Relaxed surfaces of NbMgB4 (P6/mmm)

Miller indices refer to the conventional cell with roughly a = 3.1 Å, c = 6.8 Å. A slab's termination, or an adsorbate's site, needn't be the most stable one. Unless it was free, the lattice is the bulk crystal's, which may come from another functional.

A (0001) slab (16 B, 4 Mg and 4 Nb atoms), relaxed in r2SCAN:
24
Lattice="3.0443 0 0 0 5.2729 0 0 0 28.8684" pbc="T T F"
Mg 0 0 7.571
B 1.522 0.899 9.231
B 0 1.769 9.239
B 0 3.504 9.239
B 1.522 4.374 9.231
Nb 0 0 10.912
Nb 1.522 2.636 10.914
B 1.522 0.88 12.629
B 0 1.757 12.637
B 0 3.516 12.637
B 1.522 4.393 12.629
Mg 0 0 14.435
Mg 1.522 2.636 14.433
B 1.522 0.88 16.232
B 0 1.757 16.239
B 0 3.516 16.239
B 1.522 4.393 16.232
Nb 0 0 17.954
Nb 1.522 2.636 17.957
B 1.522 0.867 19.63
B 0 1.738 19.637
B 0 3.535 19.637
B 1.522 4.406 19.63
Mg 1.522 2.636 21.298

A (0001) slab (8 B, 2 Mg and 2 Nb atoms), relaxed in r2SCAN with the first 6 atoms held:
12
Lattice="3.0443 0 0 -1.5222 2.6365 0 0 0 27.0634" pbc="T T F"
B 1.522 0.879 10.824
B 0 1.758 10.824
Mg 0 0 12.629
B 1.522 0.879 14.434
B 0 1.758 14.434
Nb 0 0 16.151
B 1.522 0.879 7.473
B 0 1.758 7.473
Nb 0 0 9.125
B 1.522 0.879 17.859
B 0 1.758 17.859
Mg 0 0 19.669
